Relaxed structures: Pm-3m Ti3InN(110) on I-43d Bi4Si3O12(110)

6 cells of Ti3InN(110) on 2 of Bi4Si3O12(110), with [1-12] along [001]; the film is strained by +0.0% and +0.0% in the plane and +0.0% along its normal. The learned potential PET-MAD placed the film on the substrate, for up to three pairs of terminations. DFT then relaxed up to 6 Å on each side of the interface, with the rest of the substrate held and the rest of the film rigid, and the same atoms of each slab alone.

The interface (40 Bi, 24 In, 24 N, 120 O, 30 Si and 72 Ti atoms), relaxed in r2SCAN+rVV10:
310
Lattice="5.9114 8.3599 0 -11.8227 8.3599 0 0 0 43.2" pbc="T T F"
O -1.236 4.658 6.654
O -4.192 13.018 6.654
Bi -3.455 4.82 7.37
Bi -6.41 13.18 7.37
O -7.724 11.581 7.614
O 1.143 11.581 7.614
O -0.188 2.297 7.798
O -3.144 10.657 7.798
Si -0.736 3.811 7.929
Si -3.691 12.171 7.929
Bi -8.194 7.048 8.271
Bi 0.673 7.048 8.271
O -7.641 9.061 8.522
O 1.226 9.061 8.522
O -2.216 3.698 8.694
O -5.171 12.058 8.694
O -4.374 8.1 8.769
O 4.493 8.1 8.769
O 0.283 4.697 8.876
Si -8.014 10.589 8.869
Si 0.853 10.589 8.869
O -2.673 13.057 8.876
Bi 0.358 1.004 9.317
O -6.477 6.398 9.298
O 2.39 6.398 9.298
Bi -2.597 9.363 9.317
O -9.592 10.727 9.306
O -0.724 10.727 9.306
O -4.009 5.55 9.45
O -6.965 13.91 9.45
Si -4.938 6.907 9.673
Si 3.929 6.907 9.673
O -9.375 7.369 9.989
O -0.508 7.369 9.989
O -7.22 11.001 10.255
O 1.647 11.001 10.255
Bi 1.614 4.24 10.556
Bi -1.341 12.6 10.556
Bi -2.781 4.132 10.841
Bi -5.736 12.492 10.841
O 0.068 2.558 11.055
O -2.888 10.918 11.055
O -5.048 7.352 11.237
O 3.819 7.352 11.237
Si -9.602 6.8 11.508
Si -0.735 6.8 11.508
O 0.095 5.418 11.746
O -2.313 6.495 11.713
O -2.861 13.778 11.746
O -5.269 14.855 11.713
Bi -6.936 9.034 11.774
Bi 1.931 9.034 11.774
O -2.307 2.07 12.045
O -5.262 10.43 12.045
O -4.351 4.595 12.298
O -7.307 12.955 12.298
Si -0.73 2.074 12.435
Si -3.685 10.434 12.435
O -9.065 7.901 12.587
O -0.198 7.901 12.587
O -0.198 0.612 12.852
O -3.153 8.972 12.852
O 2.121 4.018 13.102
Bi -3.955 6.947 13.062
Bi 4.912 6.947 13.062
O -7.96 10.407 13.132
O 0.907 10.407 13.132
O -0.835 12.378 13.102
Si -5.172 3.658 13.33
Si -8.128 12.017 13.33
O -6.109 8.207 13.647
O 2.758 8.207 13.647
O -0.571 3.067 13.72
O -3.526 11.426 13.72
Bi 0.479 4.916 14.235
Bi -9.866 9.096 14.235
Bi -0.999 9.096 14.235
Bi -2.477 13.275 14.235
O -4.631 4.027 14.824
O -2.049 7.247 14.75
O -7.587 12.387 14.824
O -5.004 15.606 14.75
Si -6.65 7.837 15.14
Si 2.217 7.837 15.14
O -6.482 6.228 15.338
O 2.385 6.228 15.338
Bi -2.477 2.767 15.408
O -8.224 8.198 15.369
O 0.643 8.198 15.369
Bi -5.432 11.127 15.408
O -1.676 4.792 15.619
O -4.631 13.152 15.619
O 1.28 3.721 15.883
O -1.676 12.081 15.883
Si -2.217 6.27 16.045
Si -5.172 14.63 16.045
O -5.786 8.717 16.207
O 3.081 8.717 16.207
O -3.791 6.287 16.472
O -6.746 14.647 16.472
Bi -5.433 4.857 16.682
Bi 3.434 4.857 16.682
O -10.219 9.609 16.722
O -1.352 9.609 16.722
O -0.835 2.234 16.752
O -3.791 10.594 16.752
Si 0.739 2.613 16.95
Si -2.217 10.972 16.95
O -3.526 3.246 17.267
O -1.352 6.754 17.34
O -6.482 11.606 17.267
O -4.308 15.114 17.34
Bi -8.826 8.36 17.855
Bi -4.392 8.36 17.855
Bi 0.041 8.36 17.855
Bi 4.475 8.36 17.855
O 0.907 3.246 18.444
O -5.786 6.754 18.37
O 3.081 6.754 18.37
O -2.049 11.606 18.444
Si -3.695 2.612 18.76
Si -6.65 10.972 18.76
Bi -0.999 4.857 19.028
O -5.786 9.609 18.989
O 3.081 9.609 18.989
O -8.224 10.594 18.958
O 0.643 10.594 18.958
Bi -3.955 13.217 19.028
O -8.224 6.287 19.239
O 0.643 6.288 19.239
O -1.481 8.771 19.293
O -10.298 8.719 19.438
Si -6.658 6.295 19.695
Si 2.213 6.287 19.674
O -3.195 3.697 19.878
O -6.118 12.063 19.861
O -6.085 4.825 20.156
O 2.799 4.831 20.152
Bi 1.936 2.795 20.288
O -3.724 8.225 20.345
Bi -1.021 11.168 20.273
O -2.035 6.262 20.369
O 5.07 8.041 20.37
O -5.033 14.537 20.37
Si -2.123 7.889 20.503
Si -5.148 16.166 20.556
O -3.021 12.454 20.799
O -0.032 4.272 20.903
O -6.638 7.359 20.917
O 2.228 7.372 20.894
Bi -5.242 9.028 21.525
Bi -6.789 13.17 21.535
Bi -3.861 4.813 21.622
Bi 3.664 9.085 21.575
O -1.297 8.414 21.804
O -0.447 1.983 22.031
O -10.422 8.207 21.994
Si -0.664 3.561 22.238
Si -3.603 11.971 22.242
O -3.576 10.371 22.285
O -7.684 11.111 22.258
Bi 0.463 7.335 22.425
O -2.181 3.974 22.546
O -5.033 12.634 22.569
Bi -8.641 7.328 22.732
O -4.613 7.346 22.788
O 0.996 11.585 22.826
O 4.056 7.461 23.035
O 1.608 9.024 23.227
O -2.478 12.545 23.306
O 0.25 4.09 23.505
Si -7.723 10.632 23.792
Si 1.374 10.485 23.942
O -6.746 6.241 24.099
O -8.246 9.093 24.079
O 1.959 6.134 24.23
Si -5.265 6.867 24.154
Si 3.403 6.84 24.343
O -6.246 10.823 24.553
O -8.514 11.741 24.724
Bi -1.542 6.758 24.82
Bi 0.308 1.237 24.95
O -3.275 2.622 24.945
O -4.3 5.778 24.923
Bi -2.871 10.173 24.945
Ti -1.837 13.196 24.895
Ti 0.646 5.004 24.985
O -7.344 14.173 25.048
O 0.228 10.145 25.083
Bi -4.398 14.244 25.081
O -5.282 8.119 25.205
O 3.286 7.923 25.62
Ti -6.752 12.361 25.794
Ti -3.479 4.431 26.091
Ti -5.417 9.895 26.071
Ti -9.094 8.7 26.215
Ti 3.641 9.818 26.29
Ti -9.568 11.35 26.293
Ti -0.757 11.326 26.299
Ti 5.079 7.252 26.432
Ti 0.009 8.572 26.401
Ti -4.039 7.15 26.507
Ti -3.545 12.059 27.239
N -5.538 11.427 27.427
In -0.505 3.642 27.502
N -1.621 12.727 27.525
Ti 2.408 7.822 27.639
N -3.538 5.649 27.73
Ti -1.445 6.37 27.678
N 0.46 7.177 27.735
Ti -5.625 5.022 27.835
In 3.371 5.059 27.823
In -6.56 7.782 27.773
N 4.364 8.592 27.827
In -2.485 9.219 27.758
N -9.398 9.921 27.808
Ti 0.424 0.95 27.894
Ti -7.425 10.63 27.884
In 1.437 10.618 27.932
In -4.402 14.939 27.877
Ti -2.915 4.295 29.145
Ti 0.95 5.687 29.05
Ti -4.943 9.979 29.061
Ti -5.866 12.767 29.052
Ti -2.1 14.017 29.114
Ti -3.915 7.099 29.245
Ti 4.853 7.119 29.24
Ti -1.128 11.325 29.205
Ti -2.022 1.584 29.274
Ti 1.924 2.94 29.282
Ti -8.89 8.537 29.315
Ti -0.086 8.521 29.302
N -4.491 8.575 30.641
In -3.528 12.02 30.631
In 0.447 0.868 30.74
N -2.497 2.999 30.716
Ti -0.508 3.641 30.659
N 1.427 4.405 30.675
Ti 3.416 5.048 30.708
In -5.48 5.053 30.676
In -1.507 6.434 30.673
N -8.383 7.1 30.693
Ti -6.426 7.843 30.701
In 2.401 7.839 30.677
Ti -2.526 9.248 30.725
N -0.547 9.967 30.709
In -7.386 10.649 30.706
N -6.421 14.079 30.673
Ti -4.47 14.818 30.744
Ti 1.437 10.658 30.77
Ti -2.012 1.576 32.172
Ti 1.929 2.969 32.172
Ti -3.007 4.388 32.167
Ti -7.923 5.756 32.172
Ti 0.934 5.782 32.167
Ti -3.982 7.149 32.172
Ti 4.875 7.175 32.167
Ti -0.041 8.542 32.172
Ti -8.918 8.568 32.167
Ti -4.977 9.962 32.167
Ti -1.036 11.355 32.167
Ti -5.953 12.722 32.172
In -0.535 3.677 33.64
In 3.406 5.071 33.64
In -6.446 7.857 33.64
In -2.505 9.251 33.64
In 1.436 10.644 33.64
In -4.476 14.824 33.64
Ti 0.449 0.889 33.659
Ti -5.462 5.069 33.659
N -3.491 5.765 33.652
Ti -1.521 6.463 33.659
N 0.45 7.159 33.652
Ti 2.42 7.856 33.659
N 4.391 8.552 33.652
N -9.402 9.945 33.652
Ti -7.433 10.643 33.659
N -5.462 11.339 33.652
Ti -3.492 12.036 33.659
N -1.521 12.732 33.652
Ti -1.998 1.528 35.185
Ti 1.943 2.922 35.185
Ti -3.022 4.418 35.187
Ti -7.909 5.708 35.185
Ti 0.919 5.811 35.187
Ti -3.968 7.102 35.185
Ti 4.86 7.205 35.187
Ti -0.027 8.495 35.185
Ti -8.933 8.598 35.187
Ti -4.992 9.991 35.187
Ti -1.051 11.385 35.187
Ti -5.939 12.675 35.185
N -2.508 2.974 36.41
N 1.433 4.367 36.41
N -8.419 7.154 36.41
N -4.478 8.547 36.41
N -0.537 9.941 36.41
N -6.449 14.121 36.41
In 0.444 0.885 36.516
In -5.467 5.065 36.516
In -1.526 6.458 36.516
In 2.414 7.852 36.516
In -7.438 10.638 36.516
In -3.497 12.031 36.516
Ti -0.538 3.666 36.652
Ti 3.403 5.059 36.652
Ti -6.449 7.846 36.652
Ti -2.508 9.239 36.652
Ti 1.433 10.633 36.652
Ti -4.479 14.813 36.652

The strained slab of Pm-3m Ti3InN(110) alone (24 In, 24 N and 72 Ti atoms), relaxed in r2SCAN+rVV10:
120
Lattice="5.9114 8.3599 0 -11.8227 8.3599 0 0 0 24" pbc="T T F"
Ti -1.948 1.397 6.794
Ti -3.05 4.531 6.792
Ti -7.86 5.577 6.794
Ti 0.891 5.924 6.792
Ti -3.919 6.97 6.794
Ti 4.832 7.317 6.792
Ti 0.022 8.363 6.794
Ti -8.961 8.711 6.792
Ti -5.02 10.104 6.792
Ti -9.83 11.15 6.794
Ti -1.079 11.497 6.792
Ti -5.889 12.543 6.794
In -0.528 3.659 8.037
In 3.413 5.053 8.037
In -6.439 7.839 8.037
In -2.498 9.233 8.037
In 1.442 10.626 8.037
In -4.469 14.806 8.037
Ti 0.458 0.872 8.301
Ti -5.454 5.052 8.301
N -3.484 5.75 8.296
Ti -1.513 6.446 8.301
N 0.457 7.143 8.296
Ti 2.428 7.839 8.301
N 4.398 8.536 8.296
N -9.395 9.93 8.296
Ti -7.424 10.626 8.301
N -5.454 11.323 8.296
Ti -3.483 12.019 8.301
N -1.513 12.716 8.296
Ti -2.011 1.588 9.696
Ti 1.929 2.981 9.696
Ti -2.984 4.334 9.692
Ti 0.957 5.728 9.692
Ti -7.923 5.768 9.696
Ti 4.898 7.121 9.692
Ti -3.982 7.161 9.696
Ti -8.895 8.514 9.692
Ti -0.041 8.555 9.696
Ti -4.954 9.908 9.692
Ti -1.013 11.301 9.692
Ti -5.952 12.735 9.696
Ti -0.527 3.66 11.122
Ti 3.414 5.053 11.122
Ti -6.439 7.84 11.122
Ti -2.498 9.233 11.122
Ti 1.443 10.627 11.122
Ti -4.468 14.807 11.122
In 0.458 0.873 11.184
N -2.497 2.962 11.182
N 1.444 4.356 11.182
In -5.453 5.053 11.184
In -1.512 6.446 11.184
N -8.409 7.142 11.182
In 2.428 7.84 11.184
N -4.468 8.536 11.182
N -0.527 9.929 11.182
In -7.424 10.626 11.184
In -3.483 12.02 11.184
N -6.438 14.109 11.182
Ti -2.001 1.558 12.647
Ti 1.94 2.951 12.647
Ti -2.996 4.371 12.642
Ti -7.912 5.738 12.647
Ti 0.945 5.764 12.642
Ti -3.971 7.131 12.647
Ti 4.886 7.157 12.642
Ti -0.031 8.525 12.647
Ti -8.907 8.551 12.642
Ti -4.966 9.944 12.642
Ti -1.025 11.337 12.642
Ti -5.942 12.705 12.647
Ti 0.46 0.872 14.134
In -0.524 3.66 14.115
Ti -5.451 5.052 14.134
In 3.417 5.053 14.115
N -3.48 5.748 14.127
Ti -1.51 6.445 14.134
N 0.461 7.141 14.127
In -6.435 7.84 14.115
Ti 2.431 7.838 14.134
N 4.402 8.534 14.127
In -2.494 9.233 14.115
N -9.392 9.928 14.127
Ti -7.422 10.625 14.134
In 1.447 10.626 14.115
N -5.451 11.321 14.127
Ti -3.481 12.018 14.134
N -1.51 12.714 14.127
In -4.465 14.806 14.115
Ti -1.987 1.51 15.66
Ti 1.954 2.904 15.66
Ti -3.01 4.4 15.661
Ti -7.898 5.69 15.66
Ti 0.93 5.793 15.661
Ti -3.957 7.084 15.66
Ti 4.871 7.187 15.661
Ti -0.016 8.477 15.66
Ti -8.922 8.58 15.661
Ti -4.981 9.973 15.661
Ti -1.04 11.367 15.661
Ti -5.928 12.657 15.66
N -2.497 2.957 16.884
N 1.444 4.35 16.884
N -8.408 7.136 16.884
N -4.467 8.53 16.884
N -0.526 9.923 16.884
N -6.438 14.103 16.884
In 0.455 0.867 16.99
In -5.456 5.047 16.99
In -1.515 6.44 16.99
In 2.426 7.834 16.99
In -7.427 10.62 16.99
In -3.486 12.014 16.99
Ti -0.527 3.648 17.126
Ti 3.414 5.042 17.126
Ti -6.438 7.828 17.126
Ti -2.497 9.222 17.126
Ti 1.444 10.615 17.126
Ti -4.468 14.795 17.126

The interface (40 Bi, 24 In, 24 N, 120 O, 30 Si and 72 Ti atoms), relaxed in r2SCAN+rVV10:
310
Lattice="5.9114 8.3599 0 -11.8227 8.3599 0 0 0 44.8" pbc="T T F"
O -1.236 4.658 7.103
O -4.192 13.018 7.103
Bi -3.455 4.82 7.818
Bi -6.41 13.18 7.818
O -7.724 11.581 8.062
O 1.143 11.581 8.062
O -0.188 2.297 8.246
O -3.144 10.657 8.246
Si -0.736 3.811 8.377
Si -3.691 12.171 8.377
Bi -8.194 7.048 8.719
Bi 0.673 7.048 8.719
O -7.641 9.061 8.97
O 1.226 9.061 8.97
O -2.216 3.698 9.142
O -5.171 12.058 9.142
O -4.374 8.1 9.218
O 4.493 8.1 9.218
O 0.283 4.697 9.324
Si -8.014 10.589 9.318
Si 0.853 10.589 9.318
O -2.673 13.057 9.324
O -6.477 6.398 9.746
O 2.39 6.398 9.746
Bi 0.358 1.004 9.765
Bi -2.597 9.363 9.765
O -9.592 10.727 9.754
O -0.724 10.727 9.754
O -4.009 5.55 9.899
O -6.965 13.91 9.899
Si -4.938 6.907 10.122
Si 3.929 6.907 10.122
O -9.375 7.369 10.437
O -0.508 7.369 10.437
O -7.22 11.001 10.703
O 1.647 11.001 10.703
Bi 1.614 4.24 11.005
Bi -1.341 12.6 11.005
Bi -2.781 4.132 11.29
Bi -5.736 12.492 11.29
O 0.068 2.558 11.503
O -2.888 10.918 11.503
O -5.048 7.352 11.686
O 3.819 7.352 11.686
Si -9.602 6.8 11.956
Si -0.735 6.8 11.956
O 0.095 5.418 12.195
O -2.313 6.495 12.162
Bi -6.936 9.034 12.222
Bi 1.931 9.034 12.222
O -2.861 13.778 12.195
O -5.269 14.855 12.162
O -2.307 2.07 12.494
O -5.262 10.43 12.494
O -4.351 4.595 12.746
O -7.307 12.955 12.746
Si -0.73 2.074 12.884
Si -3.685 10.434 12.884
O -9.065 7.901 13.036
O -0.198 7.901 13.036
O -0.198 0.612 13.3
O -3.153 8.972 13.3
Bi -3.955 6.947 13.511
Bi 4.912 6.947 13.511
O 2.121 4.018 13.55
O -7.96 10.407 13.581
O 0.907 10.407 13.581
O -0.835 12.378 13.55
Si -5.172 3.658 13.779
Si -8.128 12.017 13.779
O -6.109 8.207 14.095
O 2.758 8.207 14.095
O -0.571 3.067 14.169
O -3.526 11.426 14.169
Bi 0.479 4.916 14.684
Bi -9.866 9.096 14.684
Bi -0.999 9.096 14.684
Bi -2.477 13.275 14.684
O -2.049 7.247 15.198
O -5.004 15.606 15.198
O -4.631 4.027 15.272
O -7.587 12.387 15.272
Si -6.65 7.837 15.589
Si 2.217 7.837 15.589
O -6.482 6.228 15.787
O 2.385 6.228 15.787
O -8.224 8.198 15.817
O 0.643 8.198 15.817
Bi -2.477 2.767 15.857
Bi -5.432 11.127 15.857
O -1.676 4.792 16.067
O -4.631 13.152 16.067
O 1.28 3.721 16.332
O -1.676 12.081 16.332
Si -2.217 6.27 16.494
Si -5.172 14.63 16.494
O -5.786 8.717 16.655
O 3.081 8.717 16.655
O -3.791 6.287 16.92
O -6.746 14.647 16.92
Bi -5.433 4.857 17.131
Bi 3.434 4.857 17.131
O -0.835 2.234 17.201
O -10.219 9.609 17.17
O -1.352 9.609 17.17
O -3.791 10.594 17.201
Si 0.739 2.613 17.399
Si -2.217 10.972 17.399
O -3.526 3.246 17.715
O -6.482 11.606 17.715
O -1.352 6.754 17.789
O -4.308 15.114 17.789
Bi -8.826 8.36 18.304
Bi -4.392 8.36 18.304
Bi 0.041 8.36 18.304
Bi 4.475 8.36 18.304
O -5.786 6.754 18.818
O 3.081 6.754 18.818
O 0.907 3.246 18.892
O -2.049 11.606 18.892
Si -3.695 2.612 19.209
Si -6.65 10.972 19.209
O -5.786 9.609 19.437
O 3.081 9.609 19.437
O -8.224 10.594 19.407
O 0.643 10.594 19.407
Bi -0.999 4.857 19.477
Bi -3.955 13.217 19.477
O -8.224 6.287 19.687
O 0.643 6.288 19.687
O -10.293 8.734 19.795
O -1.248 8.684 20.026
Si 2.232 6.23 20.075
Si -6.659 6.307 20.127
O -3.188 3.734 20.285
O -6.163 12.081 20.296
O -6.133 4.816 20.562
O 2.727 4.779 20.555
O 5.086 8.2 20.67
O -3.712 8.264 20.742
O -2.061 6.209 20.797
Bi -9.865 11.109 20.825
Bi -1.033 11.152 20.754
O -4.979 14.599 20.819
Si -11.058 7.862 20.941
Si -2.176 7.82 21.041
O -3.178 12.284 21.225
O -6.436 7.349 21.35
O 2.372 7.271 21.328
O -0.137 3.824 21.802
Bi 3.525 9.101 21.835
Bi -5.37 9.154 21.834
Bi -4.044 4.925 21.909
Bi -6.812 13.243 22.035
O -10.494 8.407 22.335
O -1.642 8.101 22.572
O 0.809 11.484 22.627
O -8.19 11.742 22.72
Si -3.702 11.985 22.75
Bi 0.683 6.842 22.846
O 1.212 8.933 22.883
O -3.328 10.389 22.891
O -2.442 4.114 23.043
O -5.303 12.107 22.956
Bi -8.589 7.319 23.112
O 4.272 7.727 23.216
Si -0.867 3.78 23.278
O -7.62 9.293 23.346
O -4.391 7.665 23.351
Si 0.909 10.291 23.714
O -2.879 12.981 23.697
Si -8.335 10.666 23.936
O -1.015 2.352 24.127
O -9.905 10.497 24.229
O -0.278 4.945 24.299
Bi -2.565 8.916 24.315
O 2.092 6.545 24.351
O -6.723 6.769 24.481
Si 3.623 7.021 24.492
O -0.485 10.117 24.568
Si -5.361 7.621 24.663
O 2.095 10.404 24.848
O -7.221 14.13 24.831
Bi -10.544 8.589 25.038
O -5.341 9.187 25.105
Bi -3.375 4.891 25.266
O -7.648 11.115 25.401
Ti -2.102 1.768 25.558
O 3.716 8.148 25.709
Bi -3.422 13.634 25.749
O -4.726 6.785 25.922
Ti -0.73 5.563 26.107
Ti -6.648 5.956 26.381
Ti -6.534 9.888 26.377
Ti -0.303 10.024 26.509
Ti -6.319 14.06 26.462
Ti -7.93 12.006 27.371
N -1.921 1.69 27.617
In 0.951 3.68 27.626
Ti 3.961 7.963 27.639
Ti -2.019 3.73 27.685
In 1.01 7.794 27.714
Ti -1.842 7.854 27.709
N -1.842 9.963 27.688
In -4.955 3.834 27.771
N -1.856 5.823 27.793
Ti -8.017 7.913 27.843
In -4.931 11.929 27.793
N -7.746 14.097 27.769
In -10.861 7.855 27.893
In -4.949 7.86 27.924
N -7.834 9.965 27.903
Ti -1.918 12.047 27.871
N -7.822 5.815 27.983
Ti 2.502 5.709 29.073
Ti -3.363 9.892 29.125
Ti 2.458 9.963 29.092
Ti -9.431 10.126 29.134
Ti -0.505 1.654 29.192
Ti -3.369 5.829 29.219
Ti -0.383 5.757 29.271
Ti -0.42 9.942 29.342
Ti -3.461 14.098 29.265
Ti -6.338 5.833 29.423
Ti -6.355 9.982 29.362
Ti -6.379 14.057 29.36
N 1.054 1.615 30.699
In -1.881 3.692 30.692
N 1.14 5.77 30.698
Ti -10.751 7.881 30.748
In -1.853 7.865 30.714
In 4.032 7.878 30.668
N -4.772 9.936 30.727
N 1.14 9.95 30.715
In -7.816 12.038 30.712
In -1.868 12.027 30.747
Ti -4.8 3.683 30.752
Ti 1.066 3.699 30.756
N -4.78 5.773 30.762
Ti 1.115 7.849 30.753
In -7.812 7.896 30.753
Ti -4.806 7.868 30.828
Ti -4.814 12.012 30.773
N -4.837 14.125 30.765
Ti -0.358 1.599 32.225
Ti -6.269 5.779 32.225
Ti -3.306 5.775 32.218
Ti -0.358 5.779 32.225
Ti 2.605 5.775 32.218
Ti -9.217 9.955 32.218
Ti -6.269 9.959 32.225
Ti -3.306 9.955 32.218
Ti -0.358 9.959 32.225
Ti 2.605 9.955 32.218
Ti -6.269 14.139 32.225
Ti -3.306 14.135 32.218
N -1.821 1.602 33.683
In -4.828 3.689 33.675
Ti -1.859 3.692 33.677
In 1.083 3.689 33.675
N -7.732 5.782 33.683
N -1.821 5.782 33.683
In -10.739 7.869 33.675
Ti -7.771 7.872 33.677
In -4.828 7.869 33.675
Ti -1.859 7.872 33.677
In 1.083 7.869 33.675
Ti 4.052 7.872 33.677
N -7.732 9.961 33.683
N -1.821 9.961 33.683
In -4.828 12.049 33.675
Ti -7.771 12.052 33.677
Ti -1.859 12.052 33.677
N -7.733 14.141 33.683
Ti -3.37 5.778 35.085
Ti 2.541 5.778 35.085
Ti -9.282 9.958 35.085
Ti -3.37 9.958 35.085
Ti 2.541 9.958 35.085
Ti -3.37 14.138 35.085
Ti -0.454 1.598 35.267
Ti -6.366 5.778 35.267
Ti -0.454 5.778 35.267
Ti -6.366 9.958 35.267
Ti -0.454 9.958 35.267
Ti -6.366 14.138 35.267
N 1.026 1.593 36.629
Ti -4.919 3.686 36.59
In -1.922 3.687 36.631
Ti 0.993 3.686 36.59
N -4.886 5.773 36.629
N 1.026 5.773 36.629
Ti -10.83 7.866 36.59
In -7.834 7.867 36.631
Ti -4.919 7.866 36.59
In -1.922 7.867 36.631
Ti 0.993 7.866 36.59
In 3.989 7.867 36.631
N -4.886 9.953 36.629
N 1.026 9.953 36.629
In -7.834 12.046 36.631
Ti -4.919 12.046 36.59
In -1.922 12.046 36.631
N -4.886 14.133 36.629
Ti -3.388 5.773 37.754
Ti 2.523 5.773 37.754
Ti -9.3 9.953 37.754
Ti -3.388 9.953 37.754
Ti 2.523 9.953 37.754
Ti -3.388 14.133 37.754

The strained slab of Pm-3m Ti3InN(110) alone (24 In, 24 N and 72 Ti atoms), relaxed in r2SCAN+rVV10:
120
Lattice="5.9114 8.3599 0 -11.8227 8.3599 0 0 0 25.6" pbc="T T F"
Ti -0.571 1.595 7.204
Ti -6.482 5.775 7.205
Ti -0.571 5.775 7.205
Ti -6.482 9.955 7.205
Ti -0.57 9.955 7.205
Ti -6.482 14.135 7.205
N -2.05 1.596 8.347
In -5.013 3.684 8.308
In 0.898 3.684 8.308
N -7.962 5.776 8.347
N -2.05 5.776 8.347
N 3.861 5.776 8.347
In -10.925 7.864 8.308
In -5.013 7.864 8.308
In 0.898 7.864 8.308
N -7.962 9.956 8.347
N -2.05 9.956 8.347
In -5.013 12.044 8.308
Ti -2.1 3.685 8.426
Ti -8.012 7.865 8.426
Ti -2.1 7.865 8.425
Ti 3.811 7.865 8.426
Ti -8.012 12.045 8.426
Ti -2.1 12.045 8.426
Ti -3.548 5.774 9.707
Ti 2.363 5.774 9.707
Ti -9.46 9.954 9.707
Ti -3.548 9.954 9.707
Ti 2.363 9.954 9.707
Ti -3.548 14.134 9.707
Ti -0.558 1.592 9.926
Ti -6.469 5.772 9.926
Ti -0.558 5.772 9.926
Ti -6.469 9.952 9.926
Ti -0.558 9.952 9.926
Ti -6.469 14.132 9.926
N 1.026 1.594 11.311
Ti -4.896 3.684 11.323
In -1.97 3.682 11.312
Ti 1.015 3.684 11.323
N -4.886 5.774 11.311
N 1.025 5.774 11.311
Ti -10.807 7.864 11.323
In -7.881 7.862 11.312
Ti -4.896 7.864 11.323
In -1.97 7.862 11.312
Ti 1.015 7.864 11.323
In 3.942 7.862 11.312
N -4.886 9.954 11.311
N 1.026 9.954 11.311
In -7.881 12.042 11.312
Ti -4.896 12.043 11.323
In -1.97 12.042 11.312
N -4.886 14.134 11.311
Ti -0.436 1.594 12.806
Ti -6.347 5.774 12.806
Ti -3.384 5.77 12.799
Ti -0.436 5.774 12.806
Ti 2.527 5.77 12.799
Ti -9.295 9.95 12.799
Ti -3.384 9.95 12.799
Ti 2.527 9.95 12.799
Ti -6.347 9.954 12.806
Ti -0.436 9.954 12.806
Ti -6.347 14.134 12.806
Ti -3.384 14.13 12.799
N -1.899 1.597 14.264
In -4.906 3.684 14.255
Ti -1.937 3.687 14.258
In 1.005 3.684 14.255
N -7.81 5.777 14.264
N -1.899 5.777 14.264
N 4.012 5.777 14.264
In -10.817 7.864 14.255
Ti -7.848 7.867 14.258
In -4.906 7.864 14.255
Ti -1.937 7.867 14.258
In 1.005 7.864 14.255
Ti 3.974 7.867 14.258
N -7.81 9.957 14.264
N -1.899 9.957 14.264
Ti -7.848 12.047 14.258
In -4.906 12.044 14.255
Ti -1.937 12.047 14.258
Ti -3.448 5.773 15.665
Ti 2.463 5.773 15.665
Ti -9.36 9.953 15.665
Ti -3.448 9.953 15.665
Ti 2.463 9.953 15.665
Ti -3.448 14.133 15.665
Ti -0.532 1.593 15.848
Ti -6.444 5.773 15.848
Ti -0.532 5.773 15.848
Ti -6.444 9.953 15.848
Ti -0.532 9.953 15.848
Ti -6.444 14.133 15.848
N 0.948 1.588 17.209
Ti -4.997 3.681 17.171
In -2 3.682 17.211
Ti 0.915 3.681 17.171
N -4.964 5.768 17.209
N 0.948 5.768 17.209
Ti -10.908 7.861 17.171
In -7.912 7.862 17.211
Ti -4.997 7.861 17.171
In -2 7.862 17.211
Ti 0.915 7.861 17.171
In 3.911 7.862 17.211
N -4.964 9.948 17.209
N 0.948 9.948 17.209
In -7.912 12.042 17.211
Ti -4.997 12.041 17.171
In -2 12.042 17.211
N -4.964 14.128 17.209
Ti -3.466 5.768 18.334
Ti 2.445 5.768 18.334
Ti -9.378 9.948 18.334
Ti -3.466 9.948 18.334
Ti 2.445 9.948 18.334
Ti -3.466 14.128 18.334
